Relaxed structures from a DFT study of the reaction O-H* + RuCp2 → O-Ru(C5H5)* + CpH (first ligand exchange) on hydroxylated α-Al2O3(0001), with 15.3 bridging OH per nm²

They can include metastable forms and reference structures, such as a clean host or a free molecule. Learned potentials proposed many of the starting structures, and made any amorphous part.

A slab (Al49C10H31O84Ru), relaxed in r2SCAN+rVV10 with the first 35 atoms held:
175
Lattice="12.5758 0 0 -6.2879 10.891 0 0 0 25" pbc="T T F"
Al 0.001 0 6
Al 8.085 1.556 6
Al 3.594 3.112 6
Al -0.897 4.668 6
Al 7.187 6.224 6
Al 2.696 7.78 6
Al -1.796 9.335 6
O 11.002 0.59 6.137
O 1.299 1.069 6.137
O 3.871 1.453 6.137
O 6.511 2.146 6.137
O 9.383 2.625 6.137
O -0.621 3.009 6.137
O 2.019 3.702 6.137
O 4.892 4.181 6.137
O 7.464 4.565 6.137
O -2.472 5.258 6.137
O 0.401 5.737 6.137
O 2.972 6.121 6.137
O 5.612 6.814 6.137
O -4.091 7.293 6.137
O -1.519 7.677 6.137
O 1.121 8.369 6.137
O 3.994 8.848 6.137
O 6.565 9.233 6.137
O -3.37 9.925 6.137
O -0.498 10.404 6.137
O 2.074 10.789 6.137
Al 5.391 1.038 7.002
Al 0.899 2.594 7.002
Al 8.984 4.149 7.002
Al 4.492 5.705 7.002
Al 0.001 7.261 7.002
Al -4.491 8.817 7.002
Al 3.594 10.373 7.002
Al 2.696 0.519 7.28
Al 10.78 2.075 7.281
Al 6.289 3.631 7.281
Al 1.797 5.187 7.28
Al -2.694 6.743 7.281
Al 5.39 8.298 7.281
Al 0.899 9.854 7.28
O 4.275 0.065 8.28
O 6.789 0.56 8.278
O 9.598 0.933 8.278
O -0.216 1.621 8.281
O 2.297 2.115 8.276
O 5.106 2.488 8.277
O 7.868 3.177 8.281
O 10.382 3.671 8.278
O 0.614 4.045 8.278
O 3.376 4.733 8.28
O 5.891 5.228 8.278
O 8.699 5.6 8.28
O -1.115 6.289 8.28
O 1.399 6.783 8.277
O 4.209 7.157 8.279
O 6.97 7.844 8.282
O -3.093 8.338 8.278
O -0.284 8.712 8.278
O 2.479 9.401 8.28
O 4.993 9.894 8.278
O -4.775 10.268 8.279
Al 8.086 1.555 9.149
Al 3.594 3.11 9.148
Al -0.898 4.667 9.15
Al 7.188 6.222 9.154
Al 2.697 7.778 9.15
Al -1.796 9.334 9.151
Al -6.286 10.889 9.151
Al 5.389 1.039 9.61
Al 0.894 2.594 9.61
Al 8.979 4.15 9.612
Al 4.49 5.706 9.611
Al -0.002 7.263 9.611
Al -4.494 8.817 9.612
Al 3.592 10.373 9.612
O 8.359 0.121 10.461
O 11.187 0.478 10.468
O 1.112 0.966 10.467
O 3.868 1.676 10.461
O 6.692 2.035 10.47
O 9.198 2.519 10.464
O -0.622 3.233 10.465
O 2.199 3.587 10.466
O 4.707 4.074 10.46
O 7.461 4.788 10.466
O -2.289 5.146 10.467
O 0.213 5.633 10.464
O 2.97 6.347 10.46
O 5.794 6.7 10.474
O 8.298 7.188 10.468
O -1.521 7.9 10.463
O 1.304 8.258 10.467
O 3.808 8.745 10.467
O 6.565 9.456 10.466
O -3.188 9.813 10.469
O -0.684 10.299 10.465
Al 2.694 0.519 11.384
Al 10.782 2.073 11.388
Al 6.286 3.629 11.395
Al 1.796 5.186 11.382
Al -2.693 6.742 11.388
Al 5.392 8.297 11.391
Al 0.9 9.853 11.389
Al 12.555 0.021 11.723
Al 8.067 1.573 11.716
Al 3.573 3.13 11.713
Al -0.921 4.687 11.72
Al 7.166 6.243 11.728
Al 2.671 7.801 11.721
Al -1.817 9.355 11.721
O 6.934 0.449 12.599
H 4.832 0.611 12.606
O 9.605 1.097 12.564
O -0.422 1.542 12.63
O 2.458 2 12.622
O 5.105 2.674 12.583
O 7.674 3.1 12.618
O -2.046 3.555 12.609
H 8.428 3.715 12.636
O 0.618 4.218 12.581
O 3.173 4.664 12.593
O 6.045 5.112 12.619
H 3.921 5.285 12.602
O 8.71 5.768 12.568
O -1.319 6.21 12.627
O 1.548 6.668 12.611
H -0.566 6.825 12.648
O 4.211 7.325 12.576
O 6.765 7.766 12.631
O -2.941 8.226 12.611
O -0.276 8.881 12.568
O 2.27 9.321 12.626
O 5.144 9.779 12.613
O -4.767 10.442 12.575
O -2.209 10.885 12.619
H 0.328 2.159 12.661
H 7.518 8.38 12.655
H 3.019 9.941 12.652
H 2.893 1.703 13.427
H -1.652 3.27 13.437
H 6.424 4.805 13.447
H 1.946 6.39 13.441
H -2.547 7.94 13.439
H 5.542 9.496 13.439
H 7.284 0.18 13.453
H 9.775 1.332 13.476
H 5.185 2.943 13.504
H 0.745 4.545 13.472
H 8.878 6.016 13.476
H 4.354 7.616 13.477
H -0.096 9.119 13.478
H -4.617 10.735 13.473
H 6.981 2.339 14.571
H 2.582 3.567 14.719
H 4.605 5.314 14.737
H 4.927 0.591 14.78
C 6.528 1.995 15.492
C 5.442 1.067 15.603
C 3.089 3.917 15.605
C 4.171 4.853 15.611
Ru 4.847 2.971 16.511
C 6.919 2.371 16.813
C 5.169 0.874 16.992
C 2.8 3.569 16.959
C 4.548 5.08 16.97
H 7.711 3.06 17.067
H 2.034 2.883 17.287
H 5.332 5.738 17.311
H 4.406 0.232 17.406
C 6.082 1.678 17.741
C 3.7 4.287 17.804
H 6.129 1.752 18.817
H 3.734 4.239 18.881

A slab (Al49C10H31O84Ru), relaxed in r2SCAN+rVV10 with the first 35 atoms held:
175
Lattice="12.5758 0 0 -6.2879 10.891 0 0 0 25" pbc="T T F"
Al 0.001 0 6
Al 8.085 1.556 6
Al 3.594 3.112 6
Al -0.897 4.668 6
Al 7.187 6.224 6
Al 2.696 7.78 6
Al -1.796 9.335 6
O 11.002 0.59 6.137
O 1.299 1.069 6.137
O 3.871 1.453 6.137
O 6.511 2.146 6.137
O 9.383 2.625 6.137
O -0.621 3.009 6.137
O 2.019 3.702 6.137
O 4.892 4.181 6.137
O 7.464 4.565 6.137
O -2.472 5.258 6.137
O 0.401 5.737 6.137
O 2.972 6.121 6.137
O 5.612 6.814 6.137
O -4.091 7.293 6.137
O -1.519 7.677 6.137
O 1.121 8.369 6.137
O 3.994 8.848 6.137
O 6.565 9.233 6.137
O -3.37 9.925 6.137
O -0.498 10.404 6.137
O 2.074 10.789 6.137
Al 5.391 1.038 7.002
Al 0.899 2.594 7.002
Al 8.984 4.149 7.002
Al 4.492 5.705 7.002
Al 0.001 7.261 7.002
Al -4.491 8.817 7.002
Al 3.594 10.373 7.002
Al 2.695 0.519 7.281
Al 10.78 2.075 7.281
Al 6.289 3.631 7.281
Al 1.797 5.187 7.28
Al -2.694 6.743 7.281
Al 5.39 8.298 7.281
Al 0.899 9.854 7.281
O 4.276 0.065 8.28
O 6.789 0.559 8.279
O 9.597 0.933 8.28
O -0.216 1.621 8.282
O 2.297 2.114 8.277
O 5.106 2.488 8.277
O 7.868 3.177 8.281
O 10.382 3.67 8.278
O 0.614 4.044 8.278
O 3.376 4.733 8.28
O 5.891 5.227 8.278
O 8.699 5.6 8.279
O -1.115 6.289 8.279
O 1.399 6.783 8.277
O 4.209 7.156 8.278
O 6.969 7.845 8.281
O -3.093 8.338 8.278
O -0.283 8.712 8.278
O 2.479 9.401 8.281
O 4.992 9.894 8.279
O -4.775 10.268 8.279
Al 3.594 3.11 9.148
Al -0.897 4.667 9.149
Al 2.697 7.778 9.15
Al -1.795 9.334 9.15
Al 8.086 1.554 9.152
Al 7.187 6.222 9.152
Al -6.287 10.889 9.152
Al 5.388 1.038 9.611
Al 0.895 2.593 9.611
Al 8.98 4.149 9.612
Al 4.489 5.705 9.61
Al -0.001 7.263 9.61
Al -4.495 8.818 9.611
Al 3.591 10.373 9.613
O 8.36 0.12 10.466
O 11.186 0.479 10.47
O 1.112 0.965 10.467
O 3.868 1.676 10.461
O 6.694 2.033 10.469
O 9.197 2.52 10.467
O -0.621 3.233 10.468
O 2.198 3.586 10.469
O 4.709 4.073 10.459
O 7.462 4.789 10.466
O -2.289 5.145 10.465
O 0.214 5.631 10.463
O 2.97 6.346 10.458
O 5.795 6.7 10.471
O 8.297 7.188 10.465
O -1.522 7.9 10.461
O 1.304 8.259 10.468
O 3.808 8.744 10.467
O 6.563 9.457 10.465
O -3.187 9.814 10.466
O -0.685 10.298 10.466
Al 2.695 0.518 11.386
Al 10.78 2.074 11.39
Al 6.29 3.629 11.389
Al 1.796 5.185 11.39
Al -2.697 6.742 11.382
Al 5.392 8.298 11.39
Al 0.899 9.852 11.391
Al 12.554 0.022 11.725
Al 8.062 1.575 11.724
Al 3.574 3.129 11.714
Al -0.918 4.686 11.717
Al 7.165 6.244 11.725
Al 2.675 7.794 11.718
Al -1.82 9.356 11.72
O 6.934 0.443 12.606
H 4.825 0.598 12.649
O 9.604 1.101 12.571
O -0.424 1.543 12.632
O 2.455 2.001 12.619
O 5.112 2.66 12.571
O 7.663 3.097 12.628
O -2.044 3.56 12.612
H 8.418 3.709 12.649
O 0.614 4.229 12.596
O 3.179 4.66 12.59
O 6.044 5.111 12.618
H 3.923 5.286 12.598
O 8.708 5.769 12.569
O -1.314 6.22 12.612
O 1.552 6.666 12.604
H -0.568 6.845 12.586
O 4.215 7.324 12.571
O 6.765 7.766 12.629
O -2.947 8.225 12.605
H 7.519 8.381 12.649
O -0.28 8.878 12.57
O 2.276 9.318 12.629
O 5.14 9.78 12.612
H 3.028 9.935 12.649
O -4.768 10.437 12.568
O -2.219 10.878 12.626
H 0.327 2.16 12.665
H 2.878 1.692 13.425
H -1.642 3.277 13.437
H 6.446 4.815 13.438
H -2.562 7.953 13.441
H 5.531 9.495 13.442
H 7.299 0.172 13.451
H 9.769 1.362 13.476
H 5.26 2.925 13.479
H 0.733 4.583 13.481
H 8.874 6.029 13.475
H 1.895 6.401 13.466
H 4.354 7.59 13.48
H -0.137 9.117 13.486
H -4.599 10.693 13.474
H -0.316 6.565 14.646
H 2.236 3.683 14.684
H 1.734 8.334 14.696
H 4.237 5.452 14.76
C 0.186 6.934 15.529
C 2.629 4.136 15.582
C 3.704 5.078 15.62
C 1.268 7.873 15.558
Ru 1.917 6 16.5
C 2.217 3.885 16.926
C -0.144 6.599 16.877
C 1.601 8.112 16.927
C 3.956 5.406 16.986
H 1.427 3.216 17.234
H -0.924 5.92 17.187
H 4.713 6.087 17.345
H 2.377 8.771 17.286
C 0.729 7.326 17.742
C 3.038 4.668 17.795
H 0.731 7.287 18.821
H 2.974 4.699 18.872

A slab (Al49C10H31O84Ru), relaxed in r2SCAN+rVV10 with the first 35 atoms held:
175
Lattice="12.5758 0 0 -6.2879 10.891 0 0 0 25" pbc="T T F"
Al 0.001 0 6
Al 8.085 1.556 6
Al 3.594 3.112 6
Al -0.897 4.668 6
Al 7.187 6.224 6
Al 2.696 7.78 6
Al -1.796 9.335 6
O 11.002 0.59 6.137
O 1.299 1.069 6.137
O 3.871 1.453 6.137
O 6.511 2.146 6.137
O 9.383 2.625 6.137
O -0.621 3.009 6.137
O 2.019 3.702 6.137
O 4.892 4.181 6.137
O 7.464 4.565 6.137
O -2.472 5.258 6.137
O 0.401 5.737 6.137
O 2.972 6.121 6.137
O 5.612 6.814 6.137
O -4.091 7.293 6.137
O -1.519 7.677 6.137
O 1.121 8.369 6.137
O 3.994 8.848 6.137
O 6.565 9.233 6.137
O -3.37 9.925 6.137
O -0.498 10.404 6.137
O 2.074 10.789 6.137
Al 5.391 1.038 7.002
Al 0.899 2.594 7.002
Al 8.984 4.149 7.002
Al 4.492 5.705 7.002
Al 0.001 7.261 7.002
Al -4.491 8.817 7.002
Al 3.594 10.373 7.002
Al 2.695 0.519 7.281
Al 10.78 2.075 7.281
Al 6.289 3.631 7.281
Al 1.797 5.187 7.28
Al -2.694 6.743 7.28
Al 5.39 8.298 7.281
Al 0.899 9.854 7.281
O 4.275 0.065 8.28
O 6.789 0.559 8.279
O 9.598 0.932 8.28
O -0.216 1.621 8.281
O 2.297 2.114 8.277
O 5.107 2.488 8.278
O 7.869 3.177 8.281
O 10.382 3.67 8.278
O 0.614 4.044 8.277
O 3.377 4.733 8.279
O 5.891 5.227 8.277
O 8.699 5.6 8.278
O -1.115 6.29 8.279
O 1.399 6.783 8.277
O 4.208 7.157 8.279
O 6.97 7.845 8.281
O -3.093 8.339 8.278
O -0.284 8.713 8.279
O 2.479 9.401 8.281
O 4.992 9.894 8.279
O -4.775 10.268 8.279
Al 3.594 3.11 9.148
Al -0.897 4.667 9.149
Al -1.795 9.334 9.15
Al 8.087 1.554 9.152
Al 7.188 6.222 9.15
Al 2.696 7.778 9.152
Al -6.287 10.889 9.153
Al 5.388 1.038 9.611
Al 0.895 2.593 9.61
Al 8.981 4.149 9.612
Al 4.49 5.706 9.61
Al -0.002 7.263 9.61
Al -4.495 8.818 9.611
Al 3.591 10.373 9.614
O 8.361 0.12 10.467
O 11.185 0.478 10.47
O 1.112 0.964 10.467
O 3.869 1.676 10.463
O 6.696 2.032 10.468
O 9.198 2.519 10.467
O -0.622 3.232 10.465
O 2.203 3.587 10.463
O 4.708 4.074 10.462
O 7.463 4.789 10.464
O -2.289 5.146 10.467
O 0.212 5.629 10.457
O 2.969 6.344 10.459
O 5.796 6.701 10.468
O 8.298 7.188 10.465
O -1.521 7.901 10.463
O 1.304 8.259 10.468
O 3.806 8.742 10.47
O 6.562 9.456 10.466
O -3.187 9.814 10.468
O -0.684 10.3 10.467
Al 2.695 0.518 11.388
Al 10.781 2.075 11.393
Al 6.291 3.629 11.385
Al 1.796 5.183 11.379
Al -2.695 6.741 11.383
Al 5.389 8.296 11.392
Al 0.9 9.852 11.389
Al 12.553 0.019 11.725
Al 8.065 1.576 11.724
Al 3.574 3.13 11.716
Al -0.914 4.685 11.718
Al 7.164 6.243 11.721
Al 2.672 7.795 11.725
Al -1.82 9.357 11.72
O 6.942 0.442 12.614
H 4.82 0.603 12.648
O 9.606 1.104 12.574
O -0.418 1.544 12.629
O 2.448 2.004 12.612
H 0.335 2.16 12.634
O 5.114 2.653 12.565
O 7.661 3.098 12.628
O -2.044 3.562 12.607
O 0.629 4.221 12.57
O 3.182 4.66 12.606
O 6.039 5.11 12.609
H 3.931 5.281 12.601
O 8.706 5.77 12.571
O -1.315 6.216 12.615
O 1.527 6.667 12.581
H -0.559 6.829 12.63
O 4.212 7.318 12.568
O 6.762 7.764 12.629
O -2.944 8.223 12.609
O -0.282 8.883 12.575
O 2.269 9.314 12.637
O 5.138 9.779 12.61
O -4.768 10.435 12.569
O -2.22 10.878 12.629
H 8.415 3.712 12.652
H 7.514 8.38 12.651
H 3.027 9.924 12.661
H 7.344 0.158 13.438
H 2.845 1.721 13.439
H 6.432 4.827 13.438
H -2.545 7.942 13.435
H 5.516 9.494 13.445
H 9.773 1.363 13.48
H 5.291 2.904 13.471
H -1.687 3.297 13.458
H 0.813 4.484 13.475
H 8.854 6.043 13.476
H 1.811 6.388 13.454
H 4.377 7.534 13.485
H -0.133 9.168 13.476
H -4.601 10.69 13.475
H -1.136 5.373 14.651
H 3.248 5.31 14.754
H 0.226 3.034 14.919
H 1.887 7.642 15.087
C -0.857 4.894 15.582
C -0.127 3.668 15.72
C 2.932 5.742 15.695
C 2.197 6.96 15.868
Ru 1.014 5.289 16.654
C -1.151 5.375 16.894
C 3.163 5.184 16.989
C 0.03 3.402 17.115
H -1.694 6.277 17.131
H 3.694 4.268 17.197
C 1.976 7.146 17.266
H 0.532 2.549 17.544
H 1.455 7.975 17.719
C -0.605 4.455 17.841
C 2.574 6.051 17.96
H -0.662 4.54 18.915
H 2.581 5.905 19.029

A slab (Al49C10H31O84Ru), relaxed in r2SCAN+rVV10 with the first 35 atoms held:
175
Lattice="12.5758 0 0 -6.2879 10.891 0 0 0 25" pbc="T T F"
Al 0.001 0 6
Al 8.085 1.556 6
Al 3.594 3.112 6
Al -0.897 4.668 6
Al 7.187 6.224 6
Al 2.696 7.78 6
Al -1.796 9.335 6
O 11.002 0.59 6.137
O 1.299 1.069 6.137
O 3.871 1.453 6.137
O 6.511 2.146 6.137
O 9.383 2.625 6.137
O -0.621 3.009 6.137
O 2.019 3.702 6.137
O 4.892 4.181 6.137
O 7.464 4.565 6.137
O -2.472 5.258 6.137
O 0.401 5.737 6.137
O 2.972 6.121 6.137
O 5.612 6.814 6.137
O -4.091 7.293 6.137
O -1.519 7.677 6.137
O 1.121 8.369 6.137
O 3.994 8.848 6.137
O 6.565 9.233 6.137
O -3.37 9.925 6.137
O -0.498 10.404 6.137
O 2.074 10.788 6.137
Al 5.39 1.038 7.002
Al 0.899 2.594 7.002
Al 8.984 4.149 7.002
Al 4.492 5.705 7.002
Al 0.001 7.261 7.002
Al -4.49 8.817 7.002
Al 3.594 10.373 7.002
Al 2.695 0.519 7.281
Al 10.78 2.075 7.281
Al 6.289 3.631 7.281
Al 1.797 5.187 7.281
Al -2.694 6.743 7.281
Al 5.39 8.299 7.281
Al 0.898 9.854 7.28
O 4.275 0.066 8.28
O 6.788 0.56 8.277
O 9.598 0.933 8.279
O -0.216 1.621 8.282
O 2.297 2.115 8.278
O 5.106 2.489 8.278
O 7.869 3.177 8.281
O 10.382 3.671 8.279
O 0.615 4.045 8.279
O 3.377 4.733 8.28
O 5.89 5.227 8.278
O 8.7 5.6 8.278
O -1.114 6.289 8.281
O 1.399 6.782 8.277
O 4.208 7.156 8.278
O 6.97 7.845 8.281
O -3.092 8.338 8.278
O -0.284 8.712 8.278
O 2.478 9.401 8.28
O 4.992 9.895 8.279
O -4.775 10.268 8.28
Al 7.188 6.222 9.149
Al 2.696 7.778 9.148
Al -1.796 9.335 9.15
Al 8.086 1.555 9.151
Al 3.594 3.111 9.15
Al -0.897 4.666 9.152
Al -6.287 10.889 9.154
Al 5.387 1.04 9.611
Al 0.896 2.593 9.612
Al 8.981 4.15 9.612
Al 4.49 5.706 9.611
Al -0.004 7.261 9.61
Al -4.495 8.818 9.613
Al 3.591 10.373 9.611
O 8.359 0.124 10.46
O 11.184 0.476 10.474
O 1.112 0.964 10.468
O 3.868 1.677 10.463
O 6.694 2.035 10.467
O 9.198 2.521 10.467
O -0.621 3.233 10.466
O 2.202 3.589 10.469
O 4.705 4.075 10.464
O 7.461 4.789 10.461
O -2.287 5.145 10.469
O 0.214 5.633 10.467
O 2.97 6.343 10.461
O 5.794 6.703 10.471
O 8.3 7.186 10.464
O -1.52 7.901 10.466
O 1.3 8.254 10.466
O 3.809 8.742 10.461
O 6.563 9.456 10.467
O -3.187 9.813 10.468
O -0.685 10.3 10.464
Al 2.697 0.518 11.388
Al 10.781 2.073 11.391
Al 6.29 3.63 11.389
Al 1.796 5.186 11.385
Al -2.692 6.741 11.389
Al 5.387 8.297 11.396
Al 0.897 9.854 11.382
Al 12.556 0.019 11.728
Al 8.061 1.577 11.721
Al 3.573 3.131 11.721
Al -0.919 4.688 11.724
Al 7.168 6.241 11.717
Al 2.675 7.798 11.714
Al -1.819 9.355 11.72
O 6.938 0.445 12.611
H 4.824 0.601 12.647
O 9.601 1.101 12.576
O -0.422 1.542 12.631
O 2.449 2.002 12.612
O 5.113 2.658 12.568
O 7.66 3.098 12.626
O -2.042 3.555 12.613
O 0.624 4.217 12.574
O 3.181 4.662 12.617
O 6.036 5.116 12.599
H 3.933 5.28 12.6
O 8.707 5.764 12.565
O -1.32 6.209 12.63
O 1.56 6.668 12.623
O 4.207 7.34 12.582
O 6.776 7.767 12.62
O -2.944 8.223 12.609
H 7.53 8.381 12.638
O -0.281 8.886 12.581
O 2.275 9.332 12.594
O 5.148 9.778 12.619
H 3.021 9.954 12.602
O -4.764 10.436 12.569
O -2.217 10.877 12.627
H 0.332 2.157 12.655
H 8.408 3.717 12.653
H -0.57 6.826 12.661
H 7.335 0.168 13.441
H 2.845 1.715 13.438
H -1.643 3.271 13.439
H 1.992 6.376 13.431
H -2.55 7.938 13.437
H 5.532 9.47 13.445
H 9.746 1.391 13.476
H 5.293 2.896 13.477
H 0.776 4.504 13.474
H 6.386 4.846 13.452
H 8.877 6.001 13.476
H 4.289 7.603 13.505
H -0.154 9.214 13.472
H -4.598 10.688 13.477
H 6.099 7 14.6
H 4.034 5.257 14.735
H 1.654 8.209 14.728
H 3.688 9.943 14.719
C 5.626 6.641 15.506
C 4.533 5.718 15.576
C 2.17 8.561 15.608
C 3.259 9.489 15.6
Ru 3.929 7.608 16.507
C 5.991 6.989 16.843
C 4.229 5.499 16.955
C 1.89 8.224 16.967
C 3.65 9.722 16.954
H 6.782 7.665 17.127
H 3.455 4.851 17.338
H 1.12 7.549 17.308
H 4.442 10.378 17.282
C 5.13 6.282 17.738
C 2.803 8.943 17.799
H 5.156 6.333 18.816
H 2.845 8.903 18.877

A slab (Al49H21O84), relaxed in r2SCAN+rVV10 with the first 35 atoms held:
154
Lattice="12.5758 0 0 -6.2879 10.891 0 0 0 25" pbc="T T F"
Al 0.001 0 6
Al 8.085 1.556 6
Al 3.594 3.112 6
Al -0.897 4.668 6
Al 7.187 6.224 6
Al 2.696 7.78 6
Al -1.796 9.335 6
O 11.002 0.59 6.137
O 1.299 1.069 6.137
O 3.871 1.453 6.137
O 6.511 2.146 6.137
O 9.383 2.625 6.137
O -0.621 3.009 6.137
O 2.019 3.702 6.137
O 4.892 4.181 6.137
O 7.464 4.565 6.137
O -2.472 5.258 6.137
O 0.401 5.737 6.137
O 2.972 6.121 6.137
O 5.612 6.814 6.137
O -4.091 7.293 6.137
O -1.519 7.677 6.137
O 1.121 8.369 6.137
O 3.994 8.848 6.137
O 6.565 9.233 6.137
O -3.37 9.925 6.137
O -0.498 10.404 6.137
O 2.074 10.788 6.137
Al 5.39 1.038 7.002
Al 0.899 2.594 7.002
Al 8.984 4.149 7.002
Al 4.492 5.705 7.002
Al 0.001 7.261 7.002
Al -4.49 8.817 7.002
Al 3.594 10.373 7.002
Al 2.694 0.521 7.281
Al 10.781 2.074 7.281
Al 6.289 3.63 7.28
Al 1.798 5.187 7.281
Al -2.694 6.742 7.281
Al 5.39 8.299 7.281
Al 0.9 9.854 7.28
O 4.275 0.066 8.279
O 6.79 0.559 8.276
O 9.6 0.932 8.278
O -0.217 1.623 8.28
O 2.297 2.117 8.277
O 5.108 2.49 8.278
O 7.87 3.175 8.281
O 10.382 3.672 8.278
O 0.614 4.048 8.278
O 3.378 4.733 8.28
O 5.891 5.226 8.276
O 8.699 5.601 8.28
O -1.116 6.291 8.283
O 1.398 6.783 8.279
O 4.208 7.156 8.279
O 6.971 7.844 8.279
O -3.093 8.338 8.281
O -0.286 8.711 8.28
O 2.48 9.399 8.28
O 4.995 9.893 8.279
O -4.776 10.267 8.28
Al 8.089 1.551 9.149
Al 7.185 6.222 9.146
Al -1.797 9.338 9.146
Al 0.002 0.002 9.159
Al 3.594 3.11 9.155
Al -0.895 4.667 9.152
Al 2.697 7.777 9.151
Al 5.388 1.041 9.609
Al 0.897 2.597 9.615
Al 8.982 4.144 9.61
Al 4.486 5.702 9.61
Al -0.004 7.264 9.612
Al -4.493 8.821 9.609
Al 3.598 10.371 9.613
O 8.365 0.117 10.461
O 11.194 0.468 10.47
O 1.111 0.964 10.461
O 3.872 1.685 10.457
O 6.7 2.027 10.465
O 9.203 2.516 10.466
O -0.622 3.24 10.462
O 2.204 3.598 10.465
O 4.708 4.076 10.467
O 7.46 4.779 10.461
O -2.293 5.148 10.467
O 0.208 5.639 10.469
O 2.969 6.346 10.463
O 5.794 6.694 10.467
O 8.291 7.188 10.47
O -1.529 7.907 10.472
O 1.303 8.258 10.468
O 3.81 8.741 10.469
O 6.569 9.442 10.471
O -3.19 9.821 10.472
O -0.677 10.299 10.456
Al 2.697 0.551 11.395
Al 10.796 2.067 11.384
Al 6.289 3.61 11.386
Al 1.794 5.188 11.389
Al -2.704 6.744 11.372
Al 5.395 8.291 11.39
Al 0.905 9.851 11.385
Al 0.007 0.004 11.74
Al 8.075 1.569 11.72
Al 3.576 3.143 11.732
Al -0.929 4.699 11.726
Al 7.148 6.203 11.712
Al 2.676 7.799 11.721
Al -1.806 9.378 11.706
O 4.086 0.002 12.606
O 6.946 0.438 12.607
H 4.829 0.627 12.641
O 9.615 1.091 12.565
O -0.418 1.54 12.612
O 2.428 2.034 12.577
H 0.349 2.136 12.648
O 5.117 2.642 12.561
O 7.669 3.087 12.626
O -2.044 3.556 12.614
H 8.428 3.694 12.644
O 0.611 4.232 12.571
O 3.17 4.665 12.629
O 6.033 5.082 12.608
O 8.705 5.778 12.556
O -1.346 6.236 12.623
O 1.546 6.675 12.608
H -0.59 6.848 12.648
O 4.216 7.32 12.57
O 6.751 7.71 12.647
O -2.997 8.283 12.618
O -0.287 8.877 12.57
O 2.275 9.319 12.627
O 5.171 9.762 12.619
H 3.022 9.941 12.649
O -4.74 10.561 12.634
H 3.917 5.287 12.651
H 7.584 8.195 12.652
H -4.311 9.743 12.897
H 7.339 0.157 13.436
H 2.654 1.673 13.436
H -1.632 3.26 13.43
H 6.421 4.801 13.44
H 1.935 6.389 13.437
H -2.608 7.988 13.447
H 9.788 1.345 13.471
H 5.282 2.872 13.474
H 0.788 4.472 13.48
H 8.89 5.965 13.475
H 4.375 7.595 13.473
H -0.127 9.159 13.471
H 5.564 9.508 13.458
